Relaxed surfaces of WTi2C2B2 (R-3m)

Miller indices refer to the conventional cell with roughly a = 3.0 Å, c = 24.9 Å. A slab's termination, or an adsorbate's site, needn't be the most stable one. Unless it was free, the lattice is the bulk crystal's, which may come from another functional.

A (10-17) slab (10 B, 10 C, 10 Ti and 5 W atoms), relaxed in r2SCAN:
35
Lattice="3.0442 0 0 -1.5221 10.3248 0 0 0 23.8598" pbc="T T F"
B 0 3.268 7.452
C 1.522 7.201 7.647
C 1.523 10.239 7.57
Ti 1.523 1.4 7.691
B 1.523 3.861 7.87
Ti 0 5.726 7.853
W 0 8.703 7.863
B 1.522 4.85 9.483
W 0.001 0.037 9.843
C 1.522 1.533 9.76
Ti 0 3.031 9.768
C 0 8.773 9.826
Ti 1.522 7.194 9.926
B 0 5.445 10.136
B 0 6.435 11.604
W 1.522 1.571 11.93
C 0 3.11 11.875
Ti 1.523 4.627 11.899
C 0 0.032 11.985
Ti 0 8.839 11.96
B 1.522 7.031 12.256
B 1.522 8.021 13.724
Ti 0 6.272 13.934
W -0.001 3.105 14.017
C 1.522 4.693 14.034
Ti 0 0.111 14.092
C 1.522 1.608 14.1
B 0 8.616 14.376
W 1.522 4.764 15.997
Ti 1.522 7.74 16.007
B -0.001 9.605 15.99
Ti 1.521 1.741 16.168
C 0 6.265 16.213
C 0 3.227 16.29
B 1.522 10.198 16.408

A (1 0 -1 10) slab (12 B, 12 C, 12 Ti and 6 W atoms), relaxed in r2SCAN with the first 16 atoms held:
42
Lattice="3.0442 0 0 0 12.0825 0 0 0 25.5667" pbc="T T F"
B 0 1.599 10.959
Ti 0 11.237 10.989
C 1.522 9.744 11.291
W 0 8.248 11.596
C 1.522 6.751 11.902
B 0 2.814 12.233
Ti 0 5.258 12.204
Ti 1.522 1.072 12.798
B 1.522 3.516 12.769
C 0 11.662 13.1
W 1.522 10.165 13.406
C 0 8.668 13.711
B 1.522 4.731 14.043
Ti 1.522 7.175 14.013
Ti 0 2.99 14.607
B 0 5.434 14.578
Ti 0 7.127 7.491
C 1.522 5.797 7.587
C 1.522 2.851 8.203
W 0 4.315 8.191
Ti 0 1.456 8.672
B 0 11.071 8.671
B 1.522 11.729 9.006
Ti 1.522 9.348 9.233
C 0 7.861 9.408
W 1.522 6.4 9.831
C 0 4.807 10.094
B 1.522 0.887 10.415
Ti 1.522 3.276 10.472
C 1.522 1.494 14.935
W 0 12.014 15.198
C 1.522 10.571 15.521
Ti 0 9.081 15.774
B 0 6.639 15.932
Ti 1.522 4.843 16.36
B 1.522 7.311 16.471
C 0 3.439 16.823
W 1.522 1.918 16.867
C 0 0.474 17.413
B 1.522 8.689 17.62
Ti 1.522 11.069 17.553
B 0 9.338 17.982
